Relaxed structures from a DFT study of the bcc Mo(110) / Ca-terminated CrB-type CaSi(010) junction

They can include metastable forms and reference structures, such as a clean host or a free molecule. Learned potentials proposed many of the starting structures, and made any amorphous part.

The stack (Ca36Mo75Si36), relaxed in r2SCAN under constraints:
147
Lattice="7.7599 0 0 0 13.6374 0 0 0 39" pbc="T T F"
Mo 3.88 0 6.5
Mo 6.467 0.909 6.5
Mo 1.293 1.818 6.5
Mo 3.88 2.727 6.5
Mo 6.467 3.637 6.5
Mo 1.293 4.546 6.5
Mo 3.88 5.455 6.5
Mo 6.467 6.364 6.5
Mo 1.293 7.273 6.5
Mo 3.88 8.182 6.5
Mo 6.467 9.092 6.5
Mo 1.293 10.001 6.5
Mo 3.88 10.91 6.5
Mo 6.467 11.819 6.5
Mo 1.293 12.728 6.5
Mo 0 0 8.723
Mo 2.587 0.909 8.723
Mo 5.173 1.818 8.723
Mo 0 2.727 8.723
Mo 2.587 3.637 8.723
Mo 5.173 4.546 8.723
Mo 0 5.455 8.723
Mo 2.587 6.364 8.723
Mo 5.173 7.273 8.723
Mo 0 8.182 8.723
Mo 2.587 9.092 8.723
Mo 5.173 10.001 8.723
Mo 0 10.91 8.723
Mo 2.587 11.819 8.723
Mo 5.173 12.728 8.723
Mo 3.874 0.003 10.933
Mo 6.47 0.92 10.939
Mo 1.291 1.827 10.948
Mo 3.882 2.741 10.949
Mo 6.472 3.646 10.949
Mo 3.879 10.894 10.943
Mo 6.477 11.812 10.936
Mo 1.295 12.726 10.927
Mo 1.293 4.56 10.96
Mo 3.879 5.462 10.967
Mo 6.471 6.36 10.97
Mo 1.301 7.268 10.966
Mo 3.88 8.173 10.953
Mo 6.47 9.073 10.952
Mo 1.299 9.99 10.951
Mo 2.553 0.93 13.127
Mo 5.193 1.818 13.141
Mo 0.038 10.886 13.13
Mo 5.178 12.73 13.095
Mo 0.015 0.01 13.169
Mo 0.004 2.746 13.183
Mo 2.575 3.653 13.176
Mo 5.163 4.548 13.201
Mo 7.747 5.473 13.195
Mo 2.584 6.389 13.217
Mo 5.161 7.274 13.211
Mo 0.018 8.169 13.202
Mo 2.572 9.077 13.207
Mo 5.166 9.996 13.153
Mo 2.581 11.81 13.161
Mo 3.851 0.001 15.229
Mo 6.522 11.801 15.24
Mo 6.478 0.882 15.301
Mo 3.84 2.668 15.336
Mo 6.511 9.148 15.327
Mo 3.909 10.935 15.297
Mo 1.305 12.716 15.325
Mo 1.273 1.801 15.434
Mo 6.44 3.598 15.407
Mo 1.263 4.602 15.358
Mo 3.92 5.393 15.4
Mo 6.45 6.395 15.372
Mo 3.927 8.181 15.447
Mo 1.358 9.988 15.395
Mo 1.32 7.32 15.552
Si 5.189 12.723 17.076
Si 2.264 3.47 17.296
Si 4.818 3.84 17.404
Si 5.722 7.938 17.379
Ca 2.902 0.675 18.1
Ca 7.436 5.362 18.117
Ca 3.295 6.315 18.127
Ca 7.326 10.833 18.092
Ca 6.861 1.62 18.225
Ca 3.522 10.151 18.189
Si 1.176 8.218 18.554
Si 5.154 12.658 19.4
Si 3.351 3.528 19.478
Si 6.779 8.123 19.64
Si 2.941 8.122 20.466
Si 7.196 12.763 20.522
Si 3.135 12.614 20.588
Si 7.124 3.592 20.651
Ca 5.109 5.776 20.995
Ca 1.191 5.847 21.113
Ca 1.192 10.369 21.119
Ca 1.262 1.409 21.186
Ca 5.108 1.402 21.193
Ca 5.101 10.313 21.21
Ca 3.105 8.115 23.505
Ca 3.134 3.607 23.596
Ca 7.03 3.6 23.562
Ca 7.042 8.113 23.565
Ca 3.151 12.671 23.579
Ca 7.019 12.684 23.559
Si 1.22 1.32 24.343
Si 5.066 1.322 24.345
Si 1.208 5.863 24.335
Si 5.072 5.869 24.305
Si 1.189 10.393 24.33
Si 5.093 10.382 24.336
Si 3.142 1.313 25.796
Si 7.022 1.313 25.796
Si 3.142 5.859 25.796
Si 7.022 5.859 25.796
Si 3.142 10.404 25.796
Si 7.022 10.404 25.796
Ca 1.202 3.586 26.544
Ca 5.082 3.586 26.544
Ca 1.202 8.132 26.544
Ca 5.082 8.132 26.544
Ca 1.202 12.677 26.544
Ca 5.082 12.677 26.544
Ca 3.142 1.313 28.932
Ca 7.022 1.313 28.932
Ca 3.142 5.859 28.932
Ca 7.022 5.859 28.932
Ca 3.142 10.404 28.932
Ca 7.022 10.404 28.932
Si 1.202 3.586 29.68
Si 5.082 3.586 29.68
Si 1.202 8.132 29.68
Si 5.082 8.132 29.68
Si 1.202 12.677 29.68
Si 5.082 12.677 29.68
Si 3.142 3.586 31.151
Si 7.022 3.586 31.151
Si 3.142 8.132 31.151
Si 7.022 8.132 31.151
Si 3.142 12.677 31.151
Si 7.022 12.677 31.151
Ca 1.202 1.313 31.899
Ca 5.082 1.313 31.899
Ca 1.202 5.859 31.899
Ca 5.082 5.859 31.899
Ca 1.202 10.404 31.899
Ca 5.082 10.404 31.899

The stack (Ca36Mo75Si36), relaxed in r2SCAN under constraints:
147
Lattice="7.7599 0 0 0 13.6374 0 0 0 39" pbc="T T F"
Mo 3.88 0 6.5
Mo 6.467 0.909 6.5
Mo 1.293 1.818 6.5
Mo 3.88 2.727 6.5
Mo 6.467 3.637 6.5
Mo 1.293 4.546 6.5
Mo 3.88 5.455 6.5
Mo 6.467 6.364 6.5
Mo 1.293 7.273 6.5
Mo 3.88 8.182 6.5
Mo 6.467 9.092 6.5
Mo 1.293 10.001 6.5
Mo 3.88 10.91 6.5
Mo 6.467 11.819 6.5
Mo 1.293 12.728 6.5
Mo 0 0 8.723
Mo 2.587 0.909 8.723
Mo 5.173 1.818 8.723
Mo 0 2.727 8.723
Mo 2.587 3.637 8.723
Mo 5.173 4.546 8.723
Mo 0 5.455 8.723
Mo 2.587 6.364 8.723
Mo 5.173 7.273 8.723
Mo 0 8.182 8.723
Mo 2.587 9.092 8.723
Mo 5.173 10.001 8.723
Mo 0 10.91 8.723
Mo 2.587 11.819 8.723
Mo 5.173 12.728 8.723
Mo 3.873 0.007 10.936
Mo 6.466 0.922 10.94
Mo 6.472 3.64 10.948
Mo 1.297 7.267 10.949
Mo 3.872 8.17 10.948
Mo 6.467 9.079 10.939
Mo 1.293 9.994 10.944
Mo 3.875 10.897 10.939
Mo 6.47 11.816 10.934
Mo 1.297 12.737 10.935
Mo 1.298 1.827 10.958
Mo 3.881 2.743 10.956
Mo 1.298 4.551 10.965
Mo 3.874 5.453 10.963
Mo 6.467 6.35 10.963
Mo 5.162 9.989 13.144
Mo 0.021 10.885 13.126
Mo 5.168 12.72 13.1
Mo 0.005 0.005 13.161
Mo 2.58 0.956 13.173
Mo 5.175 1.818 13.153
Mo 7.759 2.75 13.192
Mo 2.588 3.638 13.227
Mo 5.162 4.531 13.222
Mo 0.018 5.474 13.17
Mo 2.591 6.363 13.216
Mo 5.165 7.276 13.161
Mo 0.006 8.167 13.174
Mo 2.552 9.065 13.181
Mo 2.569 11.817 13.15
Mo 3.845 0.023 15.246
Mo 6.444 0.885 15.245
Mo 6.474 3.596 15.324
Mo 3.981 5.42 15.347
Mo 6.48 6.39 15.303
Mo 6.461 9.118 15.299
Mo 1.286 9.988 15.335
Mo 3.842 10.898 15.278
Mo 6.492 11.809 15.256
Mo 1.28 12.697 15.329
Mo 1.249 1.754 15.433
Mo 1.293 4.595 15.396
Mo 3.872 8.175 15.393
Mo 1.291 7.302 15.586
Mo 3.923 2.734 15.658
Si 4.968 12.433 17.064
Si 5.501 7.704 17.293
Si 1.893 3.242 17.398
Ca 7.105 5.157 18.022
Ca 2.783 0.54 18.088
Ca 6.746 1.014 18.149
Ca 3.076 5.956 18.071
Ca 3.214 9.865 18.12
Ca 7.085 10.568 18.082
Si 4.607 3.189 18.381
Si 0.94 7.9 18.493
Si 4.812 12.272 19.365
Si 6.527 7.814 19.574
Si 2.612 3.295 19.742
Si 6.503 3.247 20.293
Si 2.614 7.789 20.395
Si 2.714 12.287 20.429
Si 6.81 12.423 20.524
Ca 4.676 5.507 20.932
Ca 0.758 5.564 20.996
Ca 0.829 1.068 21.115
Ca 4.653 1.058 21.061
Ca 0.835 10.024 21.059
Ca 4.742 9.959 21.129
Ca 2.73 3.298 23.435
Ca 6.574 3.281 23.386
Ca 2.701 7.792 23.415
Ca 6.628 7.794 23.467
Ca 2.738 12.354 23.454
Ca 6.605 12.368 23.483
Si 0.797 1.019 24.214
Si 4.651 1.013 24.217
Si 0.776 5.53 24.194
Si 4.667 5.545 24.184
Si 0.779 10.073 24.216
Si 4.676 10.067 24.221
Si 2.725 0.996 25.672
Si 6.605 0.996 25.672
Si 2.725 5.542 25.672
Si 6.605 5.542 25.672
Si 2.725 10.088 25.672
Si 6.605 10.088 25.672
Ca 0.785 3.269 26.42
Ca 4.665 3.269 26.42
Ca 0.785 7.815 26.42
Ca 4.665 7.815 26.42
Ca 0.785 12.361 26.42
Ca 4.665 12.361 26.42
Ca 2.725 0.996 28.808
Ca 6.605 0.996 28.808
Ca 2.725 5.542 28.808
Ca 6.605 5.542 28.808
Ca 2.725 10.088 28.808
Ca 6.605 10.088 28.808
Si 0.785 3.269 29.556
Si 4.665 3.269 29.556
Si 0.785 7.815 29.556
Si 4.665 7.815 29.556
Si 0.785 12.361 29.556
Si 4.665 12.361 29.556
Si 2.725 3.269 31.028
Si 6.605 3.269 31.028
Si 2.725 7.815 31.028
Si 6.605 7.815 31.028
Si 2.725 12.361 31.028
Si 6.605 12.361 31.028
Ca 0.785 0.996 31.776
Ca 4.665 0.996 31.776
Ca 0.785 5.542 31.776
Ca 4.665 5.542 31.776
Ca 0.785 10.088 31.776
Ca 4.665 10.088 31.776

The stack (Ca36Mo75Si36), relaxed in r2SCAN under constraints:
147
Lattice="7.7599 0 0 0 13.6374 0 0 0 39" pbc="T T F"
Mo 3.88 0 6.5
Mo 6.467 0.909 6.5
Mo 1.293 1.818 6.5
Mo 3.88 2.727 6.5
Mo 6.467 3.637 6.5
Mo 1.293 4.546 6.5
Mo 3.88 5.455 6.5
Mo 6.467 6.364 6.5
Mo 1.293 7.273 6.5
Mo 3.88 8.182 6.5
Mo 6.467 9.092 6.5
Mo 1.293 10.001 6.5
Mo 3.88 10.91 6.5
Mo 6.467 11.819 6.5
Mo 1.293 12.728 6.5
Mo 0 0 8.723
Mo 2.587 0.909 8.723
Mo 5.173 1.818 8.723
Mo 0 2.727 8.723
Mo 2.587 3.637 8.723
Mo 5.173 4.546 8.723
Mo 0 5.455 8.723
Mo 2.587 6.364 8.723
Mo 5.173 7.273 8.723
Mo 0 8.182 8.723
Mo 2.587 9.092 8.723
Mo 5.173 10.001 8.723
Mo 0 10.91 8.723
Mo 2.587 11.819 8.723
Mo 5.173 12.728 8.723
Mo 6.465 3.624 10.941
Mo 1.298 4.535 10.937
Mo 3.878 5.449 10.931
Mo 6.458 6.369 10.932
Mo 1.297 7.289 10.939
Mo 3.878 8.195 10.945
Mo 6.466 9.108 10.942
Mo 1.299 10.015 10.949
Mo 6.463 0.905 10.954
Mo 1.295 1.803 10.951
Mo 3.883 2.716 10.953
Mo 3.882 10.919 10.959
Mo 6.466 11.829 10.966
Mo 1.3 12.732 10.961
Mo 3.886 13.629 10.966
Mo 2.612 3.601 13.149
Mo 0 5.457 13.088
Mo 2.595 6.374 13.15
Mo 5.133 7.3 13.116
Mo 0.007 8.192 13.14
Mo 0.013 0.011 13.206
Mo 2.604 0.916 13.198
Mo 5.185 1.802 13.198
Mo 7.744 2.72 13.17
Mo 5.16 4.538 13.16
Mo 2.607 9.117 13.198
Mo 5.162 10.025 13.189
Mo 0.008 10.905 13.174
Mo 2.585 11.817 13.211
Mo 5.186 12.725 13.212
Mo 1.332 4.551 15.222
Mo 6.388 6.388 15.218
Mo 6.525 3.641 15.285
Mo 3.873 5.478 15.337
Mo 1.273 7.268 15.276
Mo 6.432 9.049 15.297
Mo 1.275 12.749 15.265
Mo 3.931 2.786 15.43
Mo 3.826 8.206 15.36
Mo 1.256 10.006 15.431
Mo 6.499 11.805 15.352
Mo 3.913 13.6 15.386
Mo 6.588 0.944 15.519
Mo 1.323 1.818 15.456
Mo 3.847 10.877 15.607
Si 0.034 5.628 17.03
Si 3.117 1.235 17.352
Si 7.24 10.321 17.354
Ca 5.659 7.537 18.043
Ca 1.8 12.156 18.017
Ca 5.504 12.849 18.045
Ca 5.783 3.528 18.145
Ca 2.076 3.849 18.072
Ca 1.743 8.133 18.124
Si 0.007 1.227 18.27
Si 3.962 10.15 18.411
Si 0.074 5.78 19.345
Si 2.08 1.153 19.572
Si 6.082 10.237 19.599
Si 6.058 1.183 20.294
Si 2.269 10.277 20.321
Si 2.149 5.743 20.438
Si 5.807 5.64 20.48
Ca 0.149 12.553 20.883
Ca 0.17 3.354 21.027
Ca 4.031 8.028 21.023
Ca 4.046 12.545 20.983
Ca 3.989 3.332 21.094
Ca 0.127 8.102 21.101
Ca 2.096 1.141 23.436
Ca 6.024 1.154 23.364
Ca 2.108 5.717 23.44
Ca 2.148 10.281 23.373
Ca 5.972 10.283 23.413
Ca 6.001 5.706 23.451
Si 0.189 3.424 24.194
Si 4.045 3.418 24.191
Si 0.168 8.01 24.195
Si 4.066 8.002 24.191
Si 0.177 12.523 24.156
Si 4.062 12.542 24.17
Si 2.117 3.439 25.648
Si 5.997 3.439 25.648
Si 2.117 7.985 25.648
Si 5.997 7.985 25.648
Si 2.117 12.531 25.648
Si 5.997 12.531 25.648
Ca 0.177 1.166 26.396
Ca 4.057 1.166 26.396
Ca 0.177 5.712 26.396
Ca 4.057 5.712 26.396
Ca 0.177 10.258 26.396
Ca 4.057 10.258 26.396
Ca 2.117 3.439 28.784
Ca 5.997 3.439 28.784
Ca 2.117 7.985 28.784
Ca 5.997 7.985 28.784
Ca 2.117 12.531 28.784
Ca 5.997 12.531 28.784
Si 0.177 1.166 29.532
Si 4.057 1.166 29.532
Si 0.177 5.712 29.532
Si 4.057 5.712 29.532
Si 0.177 10.258 29.532
Si 4.057 10.258 29.532
Si 2.117 1.166 31.004
Si 5.997 1.166 31.004
Si 2.117 5.712 31.004
Si 5.997 5.712 31.004
Si 2.117 10.258 31.004
Si 5.997 10.258 31.004
Ca 0.177 3.439 31.752
Ca 4.057 3.439 31.752
Ca 0.177 7.985 31.752
Ca 4.057 7.985 31.752
Ca 0.177 12.531 31.752
Ca 4.057 12.531 31.752

The stack (Ca36Mo75Si36), relaxed in r2SCAN under constraints:
147
Lattice="7.7599 0 0 0 13.6374 0 0 0 39" pbc="T T F"
Mo 3.88 0 6.5
Mo 6.467 0.909 6.5
Mo 1.293 1.818 6.5
Mo 3.88 2.727 6.5
Mo 6.467 3.637 6.5
Mo 1.293 4.546 6.5
Mo 3.88 5.455 6.5
Mo 6.467 6.364 6.5
Mo 1.293 7.273 6.5
Mo 3.88 8.182 6.5
Mo 6.467 9.092 6.5
Mo 1.293 10.001 6.5
Mo 3.88 10.91 6.5
Mo 6.467 11.819 6.5
Mo 1.293 12.728 6.5
Mo 0 0 8.723
Mo 2.587 0.909 8.723
Mo 5.173 1.818 8.723
Mo 0 2.727 8.723
Mo 2.587 3.637 8.723
Mo 5.173 4.546 8.723
Mo 0 5.455 8.723
Mo 2.587 6.364 8.723
Mo 5.173 7.273 8.723
Mo 0 8.182 8.723
Mo 2.587 9.092 8.723
Mo 5.173 10.001 8.723
Mo 0 10.91 8.723
Mo 2.587 11.819 8.723
Mo 5.173 12.728 8.723
Mo 6.476 0.908 10.942
Mo 1.284 1.815 10.945
Mo 3.882 2.727 10.936
Mo 6.471 3.638 10.946
Mo 1.287 4.545 10.944
Mo 3.883 5.457 10.936
Mo 1.283 7.279 10.945
Mo 3.881 8.187 10.944
Mo 3.883 10.907 10.946
Mo 6.475 6.375 10.951
Mo 6.475 9.095 10.964
Mo 1.29 10.002 10.968
Mo 6.472 11.82 10.96
Mo 1.286 12.721 10.956
Mo 3.877 13.621 10.951
Mo 2.565 0.903 13.136
Mo 5.173 1.807 13.144
Mo 2.574 3.64 13.143
Mo 5.207 4.547 13.145
Mo 2.58 6.356 13.129
Mo 5.193 12.748 13.141
Mo 0.003 0.003 13.208
Mo 7.732 2.725 13.181
Mo -0.001 5.47 13.179
Mo 5.175 7.274 13.166
Mo 7.753 8.192 13.229
Mo 2.579 9.079 13.156
Mo 5.171 10.018 13.178
Mo 0.004 10.909 13.227
Mo 2.57 11.8 13.216
Mo 3.854 2.71 15.214
Mo 3.872 8.149 15.214
Mo 3.892 0.023 15.254
Mo 6.436 3.644 15.274
Mo 1.33 4.537 15.334
Mo 3.911 5.45 15.287
Mo 1.314 7.239 15.333
Mo 3.897 10.868 15.286
Mo 1.24 1.841 15.371
Mo 6.457 9.019 15.405
Mo 6.454 11.896 15.364
Mo 1.407 12.698 15.385
Mo 6.438 0.954 15.55
Mo 6.408 6.319 15.607
Mo 1.347 10.018 15.634
Si 2.76 1.169 17.226
Si 2.544 6.137 17.275
Si 7.01 10.543 17.348
Ca 4.14 3.746 17.845
Ca 4.277 8.651 17.947
Ca 0.217 3.629 18.026
Ca 4.421 12.419 17.968
Ca 0.327 7.951 18.07
Ca 0.329 13.25 18.051
Si 1.927 10.588 18.341
Si 5.952 6.006 18.422
Si 5.948 1.436 18.51
Si 3.763 6.087 19.545
Si 3.742 1.361 19.56
Si 7.664 10.587 19.703
Si 3.766 10.527 20.21
Si 7.625 1.509 20.304
Si 7.598 5.955 20.25
Ca 5.72 3.728 20.783
Ca 1.928 8.29 20.843
Ca 5.781 8.252 20.844
Ca 1.93 12.787 20.821
Ca 1.904 3.754 20.869
Ca 5.782 12.868 20.881
Ca 3.8 1.46 23.197
Ca 7.658 1.472 23.237
Ca 3.813 6.011 23.197
Ca 7.647 5.997 23.213
Ca 3.778 10.55 23.204
Ca 7.673 10.554 23.181
Si 1.876 3.738 23.965
Si 5.697 3.733 23.976
Si 1.846 8.277 23.968
Si 5.727 8.287 23.973
Si 1.85 12.825 23.966
Si 5.722 12.821 23.979
Si 3.786 3.734 25.437
Si 7.666 3.734 25.437
Si 3.786 8.28 25.437
Si 7.666 8.28 25.437
Si 3.786 12.826 25.437
Si 7.666 12.826 25.437
Ca 1.846 1.461 26.185
Ca 5.726 1.461 26.185
Ca 1.846 6.007 26.185
Ca 5.726 6.007 26.185
Ca 1.846 10.553 26.185
Ca 5.726 10.553 26.185
Ca 3.786 3.734 28.573
Ca 7.666 3.734 28.573
Ca 3.786 8.28 28.573
Ca 7.666 8.28 28.573
Ca 3.786 12.826 28.573
Ca 7.666 12.826 28.573
Si 1.846 1.461 29.321
Si 5.726 1.461 29.321
Si 1.846 6.007 29.321
Si 5.726 6.007 29.321
Si 1.846 10.553 29.321
Si 5.726 10.553 29.321
Si 3.786 1.461 30.793
Si 7.666 1.461 30.793
Si 3.786 6.007 30.793
Si 7.666 6.007 30.793
Si 3.786 10.553 30.793
Si 7.666 10.553 30.793
Ca 1.846 3.734 31.541
Ca 5.726 3.734 31.541
Ca 1.846 8.28 31.541
Ca 5.726 8.28 31.541
Ca 1.846 12.826 31.541
Ca 5.726 12.826 31.541

The stack (Ca36Mo75Si36), relaxed in r2SCAN under constraints:
147
Lattice="7.7599 0 0 0 13.6374 0 0 0 39" pbc="T T F"
Mo 3.88 0 6.5
Mo 6.467 0.909 6.5
Mo 1.293 1.818 6.5
Mo 3.88 2.727 6.5
Mo 6.467 3.637 6.5
Mo 1.293 4.546 6.5
Mo 3.88 5.455 6.5
Mo 6.467 6.364 6.5
Mo 1.293 7.273 6.5
Mo 3.88 8.182 6.5
Mo 6.467 9.092 6.5
Mo 1.293 10.001 6.5
Mo 3.88 10.91 6.5
Mo 6.467 11.819 6.5
Mo 1.293 12.728 6.5
Mo 0 0 8.723
Mo 2.587 0.909 8.723
Mo 5.173 1.818 8.723
Mo 0 2.727 8.723
Mo 2.587 3.637 8.723
Mo 5.173 4.546 8.723
Mo 0 5.455 8.723
Mo 2.587 6.364 8.723
Mo 5.173 7.273 8.723
Mo 0 8.182 8.723
Mo 2.587 9.092 8.723
Mo 5.173 10.001 8.723
Mo 0 10.91 8.723
Mo 2.587 11.819 8.723
Mo 5.173 12.728 8.723
Mo 6.476 0.913 10.946
Mo 1.282 1.822 10.947
Mo 3.876 2.739 10.946
Mo 3.873 5.46 10.938
Mo 3.874 8.184 10.939
Mo 3.874 10.911 10.939
Mo 6.469 11.819 10.949
Mo 3.871 13.635 10.939
Mo 6.473 3.646 10.95
Mo 1.285 4.549 10.952
Mo 6.472 6.365 10.959
Mo 1.274 7.275 10.955
Mo 6.471 9.095 10.95
Mo 1.282 10 10.958
Mo 1.285 12.727 10.951
Mo 5.189 1.831 13.114
Mo 5.177 7.28 13.145
Mo 2.563 9.093 13.149
Mo 5.178 12.732 13.139
Mo 2.58 0.913 13.154
Mo 0.007 2.744 13.198
Mo 2.548 3.64 13.152
Mo 5.176 4.561 13.186
Mo 7.748 5.467 13.223
Mo 2.555 6.346 13.156
Mo 7.742 8.179 13.238
Mo 5.182 10.024 13.163
Mo 7.759 10.9 13.2
Mo 2.567 11.81 13.187
Mo 0.03 13.634 13.194
Mo 3.852 8.188 15.114
Mo 3.919 0.035 15.181
Mo 3.853 2.694 15.246
Mo 6.515 0.917 15.315
Mo 6.353 3.68 15.328
Mo 3.828 5.512 15.267
Mo 3.884 10.901 15.348
Mo 1.295 4.569 15.424
Mo 1.262 7.265 15.447
Mo 6.367 9.167 15.375
Mo 6.403 11.828 15.388
Mo 1.349 12.692 15.356
Mo 1.355 10 15.509
Mo 1.334 1.819 15.553
Mo 6.345 6.372 15.578
Si 5.182 1.735 17.237
Si 5.688 10.665 17.749
Ca 3.566 3.985 17.834
Ca 3.642 8.406 17.752
Ca 3.663 12.908 17.79
Si 1.584 6.083 17.862
Ca 7.586 8.408 17.908
Ca 7.447 13.248 17.917
Ca 7.495 3.633 17.957
Si 1.665 10.794 18.049
Si 5.682 6.107 18.206
Si 1.765 1.603 18.309
Si 3.866 1.619 19.517
Si 3.708 10.689 19.593
Si 3.668 6.189 19.677
Si 7.537 10.753 19.697
Si 7.612 6.114 19.757
Si 0.065 1.609 20.111
Ca 5.613 8.449 20.541
Ca 1.815 3.903 20.629
Ca 5.665 3.872 20.62
Ca 1.766 8.471 20.584
Ca 1.81 12.936 20.57
Ca 5.663 12.997 20.646
Ca 3.681 1.618 22.911
Ca 3.705 6.179 22.916
Ca 7.59 6.172 22.92
Ca 3.709 10.71 22.915
Ca 7.59 10.715 22.904
Ca 7.624 1.621 23
Si 1.787 3.91 23.717
Si 5.633 3.901 23.699
Si 1.77 8.446 23.694
Si 5.647 8.446 23.685
Si 1.785 12.972 23.709
Si 5.635 12.983 23.704
Si 3.708 3.9 25.164
Si 7.588 3.9 25.164
Si 3.708 8.446 25.164
Si 7.588 8.446 25.164
Si 3.708 12.991 25.164
Si 7.588 12.991 25.164
Ca 1.769 1.627 25.912
Ca 5.648 1.627 25.912
Ca 1.769 6.173 25.912
Ca 5.648 6.173 25.912
Ca 1.769 10.718 25.912
Ca 5.648 10.718 25.912
Ca 3.708 3.9 28.3
Ca 7.588 3.9 28.3
Ca 3.708 8.446 28.3
Ca 7.588 8.446 28.3
Ca 3.708 12.991 28.3
Ca 7.588 12.991 28.3
Si 1.769 1.627 29.047
Si 5.648 1.627 29.047
Si 1.769 6.173 29.047
Si 5.648 6.173 29.047
Si 1.769 10.718 29.047
Si 5.648 10.718 29.047
Si 3.708 1.627 30.519
Si 7.588 1.627 30.519
Si 3.708 6.173 30.519
Si 7.588 6.173 30.519
Si 3.708 10.718 30.519
Si 7.588 10.718 30.519
Ca 1.769 3.9 31.267
Ca 5.648 3.9 31.267
Ca 1.769 8.446 31.267
Ca 5.648 8.446 31.267
Ca 1.769 12.991 31.267
Ca 5.648 12.991 31.267

The stack (Ca36Mo74Si36), relaxed in r2SCAN under constraints:
146
Lattice="7.7599 0 0 0 13.6374 0 0 0 39" pbc="T T F"
Mo 3.88 0 6.5
Mo 6.467 0.909 6.5
Mo 1.293 1.818 6.5
Mo 3.88 2.727 6.5
Mo 6.467 3.637 6.5
Mo 1.293 4.546 6.5
Mo 3.88 5.455 6.5
Mo 6.467 6.364 6.5
Mo 1.293 7.273 6.5
Mo 3.88 8.182 6.5
Mo 6.467 9.092 6.5
Mo 1.293 10.001 6.5
Mo 3.88 10.91 6.5
Mo 6.467 11.819 6.5
Mo 1.293 12.728 6.5
Mo 0 0 8.723
Mo 2.587 0.909 8.723
Mo 5.173 1.818 8.723
Mo 0 2.727 8.723
Mo 2.587 3.637 8.723
Mo 5.173 4.546 8.723
Mo 0 5.455 8.723
Mo 2.587 6.364 8.723
Mo 5.173 7.273 8.723
Mo 0 8.182 8.723
Mo 2.587 9.092 8.723
Mo 5.173 10.001 8.723
Mo 0 10.91 8.723
Mo 2.587 11.819 8.723
Mo 5.173 12.728 8.723
Mo 3.881 0.007 10.945
Mo 6.461 0.929 10.948
Mo 1.297 1.827 10.938
Mo 1.298 7.264 10.945
Mo 6.46 9.079 10.946
Mo 1.294 9.985 10.94
Mo 3.884 10.904 10.932
Mo 6.453 11.818 10.936
Mo 1.296 12.732 10.927
Mo 3.875 2.747 10.963
Mo 6.46 3.645 10.955
Mo 1.299 4.548 10.959
Mo 3.891 5.451 10.965
Mo 6.474 6.357 10.966
Mo 3.881 8.164 10.958
Mo 7.753 0.005 13.118
Mo 2.617 9.089 13.14
Mo 7.736 10.897 13.103
Mo 2.583 11.817 13.136
Mo 2.616 0.922 13.152
Mo 5.176 1.832 13.168
Mo 0.036 2.753 13.193
Mo 2.593 3.646 13.223
Mo 5.188 4.555 13.198
Mo 7.757 5.441 13.203
Mo 2.573 6.335 13.212
Mo 5.177 7.276 13.197
Mo 7.744 8.164 13.181
Mo 5.156 9.989 13.185
Mo 5.135 12.722 13.16
Mo 1.309 7.262 15.247
Mo 1.287 10.04 15.22
Mo 1.241 12.714 15.154
Mo 3.823 0.04 15.31
Mo 6.486 0.884 15.311
Mo 1.29 1.783 15.324
Mo 6.551 3.565 15.317
Mo 6.545 9.065 15.321
Mo 6.398 11.829 15.295
Mo 3.844 2.729 15.432
Mo 3.975 5.496 15.37
Mo 3.862 8.178 15.39
Mo 6.555 6.339 15.505
Mo 3.81 10.931 15.518
Ca 1.457 4.512 17.101
Si 7.701 11.022 17.218
Si 7.427 2.189 17.409
Si 3.543 6.674 17.746
Ca 1.458 13.471 17.743
Ca 5.33 4.301 17.849
Ca 1.619 8.836 17.794
Ca 5.358 9.183 17.922
Ca 5.444 13.28 17.891
Si 3.396 2.041 17.952
Si 7.215 6.71 18.059
Si 3.376 11.235 18.291
Si 1.355 2.194 19.33
Si 1.443 6.564 19.506
Si 1.251 11.184 19.499
Si 5.292 6.666 19.652
Si 5.121 2.075 19.824
Si 5.068 11.22 20.066
Ca 7.263 4.328 20.418
Ca 3.264 4.354 20.429
Ca 7.205 8.918 20.545
Ca 3.245 13.512 20.532
Ca 3.306 8.894 20.575
Ca 7.165 13.526 20.604
Ca 1.349 6.627 22.836
Ca 5.237 6.629 22.841
Ca 1.368 11.197 22.845
Ca 1.364 2.121 22.855
Ca 5.197 2.118 22.853
Ca 5.196 11.199 22.947
Si 3.273 4.382 23.635
Si 7.173 4.373 23.623
Si 7.18 8.91 23.635
Si 7.182 13.48 23.646
Si 3.265 8.901 23.653
Si 3.257 13.482 23.658
Si 1.341 4.376 25.104
Si 5.221 4.376 25.104
Si 1.341 8.922 25.104
Si 5.221 8.922 25.104
Si 1.341 13.468 25.104
Si 5.221 13.468 25.104
Ca 3.281 2.103 25.852
Ca 7.161 2.103 25.852
Ca 3.281 6.649 25.852
Ca 7.161 6.649 25.852
Ca 3.281 11.195 25.852
Ca 7.161 11.195 25.852
Ca 1.341 4.376 28.24
Ca 5.221 4.376 28.24
Ca 1.341 8.922 28.24
Ca 5.221 8.922 28.24
Ca 1.341 13.468 28.24
Ca 5.221 13.468 28.24
Si 3.281 2.103 28.988
Si 7.161 2.103 28.988
Si 3.281 6.649 28.988
Si 7.161 6.649 28.988
Si 3.281 11.195 28.988
Si 7.161 11.195 28.988
Si 1.341 2.103 30.459
Si 5.221 2.103 30.459
Si 1.341 6.649 30.459
Si 5.221 6.649 30.459
Si 1.341 11.195 30.459
Si 5.221 11.195 30.459
Ca 3.281 4.376 31.207
Ca 7.161 4.376 31.207
Ca 3.281 8.922 31.207
Ca 7.161 8.922 31.207
Ca 3.281 13.468 31.207
Ca 7.161 13.468 31.207
